Relaxed structures: Pnnm NiSb2(010) on R-3c InF3(01-12)

3 cells of NiSb2(010) on 2 of InF3(01-12), with [100] along [2-1-10]; the film is strained by −0.4% and −1.7% in the plane and +1.0% along its normal. The learned potential PET-MAD placed the film on the substrate, for up to three pairs of terminations. DFT then relaxed up to 6 Å on each side of the interface, with the rest of the substrate held and the rest of the film rigid, and the same atoms of each slab alone.

The interface (60 F, 20 In, 12 Ni and 24 Sb atoms), relaxed in r2SCAN+rVV10:
116
Lattice="5.0827 0 0 0 11.4923 0 0 0 44.8" pbc="T T F"
F 1.65 5.462 6.711
F 1.65 11.208 6.711
F 3.549 3.515 7.883
F 3.549 9.261 7.883
F 4.266 0.676 7.972
F 4.266 6.422 7.972
In 2.543 5.303 8.435
In 2.543 11.05 8.435
In 5.052 2.406 8.683
In 5.052 8.152 8.683
F 1.706 1.412 9.091
F 1.706 7.158 9.091
F 0.923 4.131 9.162
F 0.923 9.877 9.162
F 3.249 5.039 10.402
F 3.249 10.785 10.402
F 4.193 2.148 10.527
F 4.193 7.894 10.527
F 0.872 0.093 11.761
F 1.653 2.966 11.765
F 0.872 5.84 11.761
F 1.653 8.713 11.765
In 0 1.875 12.366
In 2.541 4.748 12.366
In 0 7.622 12.366
In 2.541 10.495 12.366
F 3.409 0.795 12.966
F 4.215 3.668 12.966
F 3.409 6.541 12.966
F 4.215 9.414 12.966
F 0.805 1.563 14.258
F 1.736 4.436 14.258
F 0.805 7.309 14.258
F 1.736 10.182 14.258
F 3.409 2.33 15.551
F 4.215 5.204 15.551
F 3.409 8.077 15.551
F 4.215 10.95 15.551
In 0 1.25 16.151
In 2.541 4.123 16.151
In 0 6.996 16.151
In 2.541 9.87 16.151
F 1.673 0.17 16.75
F 0.868 3.043 16.75
F 1.673 5.916 16.75
F 0.868 8.789 16.75
F 4.277 0.938 18.043
F 3.347 3.811 18.043
F 4.277 6.684 18.043
F 3.347 9.557 18.043
F 1.673 1.705 19.335
F 0.868 4.579 19.335
F 1.673 7.452 19.335
F 0.868 10.325 19.335
In 0.005 0.622 19.948
In 2.544 3.497 19.902
In 0.004 6.367 19.94
In 2.548 9.245 19.919
F 4.201 2.416 20.529
F 3.404 5.284 20.515
F 4.202 8.143 20.533
F 3.4 11.047 20.493
F 1.706 3.215 21.777
F 1.764 8.963 21.799
F 0.729 0.334 21.88
F 0.698 6.041 21.879
F 4.192 9.726 23.049
F 3.458 1.131 23.064
F 4.22 4.053 23.218
F 3.263 6.816 23.306
In 2.548 2.897 23.613
In 2.525 8.702 23.718
In 5.072 5.856 23.825
In 5.044 11.479 23.801
F 0.669 7.844 24.013
F 1.87 10.623 24.201
F 0.88 1.852 24.292
F 1.682 4.647 24.34
F 3.479 2.479 25.445
F 2.626 8.431 25.799
Sb 5.005 10.481 26.577
Sb 5.009 6.47 26.66
Sb 5.058 2.698 26.922
Ni 1.341 8.476 27.498
Ni 1.205 0.777 27.798
Ni 1.215 4.645 27.793
Sb 2.744 6.516 28.38
Sb 2.767 10.422 28.357
Sb 2.703 2.71 28.54
Sb 0.131 8.467 29.777
Sb 0.067 0.797 29.971
Sb 0.058 4.628 29.959
Ni 3.764 6.581 30.761
Ni 3.767 10.345 30.759
Ni 3.723 2.714 30.865
Sb 2.329 0.76 31.718
Sb 2.321 4.67 31.709
Sb 2.307 8.466 31.651
Sb 4.867 2.716 33.068
Sb 4.867 6.547 33.068
Sb 4.867 10.378 33.068
Ni 1.206 0.8 33.96
Ni 1.206 4.631 33.96
Ni 1.206 8.462 33.96
Sb 2.62 2.716 34.822
Sb 2.62 6.546 34.822
Sb 2.62 10.377 34.822
Sb 0.257 0.796 36.415
Sb 0.257 4.627 36.415
Sb 0.257 8.457 36.415
Ni 3.783 2.71 36.964
Ni 3.783 6.541 36.964
Ni 3.783 10.372 36.964
Sb 2.615 0.796 38.103
Sb 2.615 4.627 38.103
Sb 2.615 8.457 38.103

The strained slab of Pnnm NiSb2(010) alone (12 Ni and 24 Sb atoms), relaxed in r2SCAN+rVV10:
36
Lattice="5.0827 0 0 0 11.4923 0 0 0 25.6" pbc="T T F"
Sb 0.096 2.722 7.088
Sb 0.096 6.552 7.088
Sb 0.096 10.383 7.088
Ni 1.298 0.806 8.187
Ni 1.298 4.637 8.187
Ni 1.298 8.468 8.187
Sb 2.833 2.722 8.761
Sb 2.833 6.552 8.761
Sb 2.833 10.383 8.761
Sb 0.071 0.806 10.305
Sb 0.071 4.637 10.305
Sb 0.071 8.468 10.305
Ni 3.759 2.722 11.221
Ni 3.759 6.553 11.221
Ni 3.759 10.383 11.221
Sb 2.317 0.807 12.102
Sb 2.317 4.637 12.102
Sb 2.317 8.468 12.102
Sb 4.872 2.722 13.485
Sb 4.872 6.553 13.485
Sb 4.872 10.384 13.485
Ni 1.212 0.806 14.377
Ni 1.212 4.637 14.377
Ni 1.212 8.468 14.377
Sb 2.626 2.721 15.239
Sb 2.626 6.552 15.239
Sb 2.626 10.383 15.239
Sb 0.262 0.802 16.832
Sb 0.262 4.632 16.832
Sb 0.262 8.463 16.832
Ni 3.788 2.716 17.38
Ni 3.788 6.547 17.38
Ni 3.788 10.378 17.38
Sb 2.62 0.801 18.519
Sb 2.62 4.632 18.519
Sb 2.62 8.463 18.519
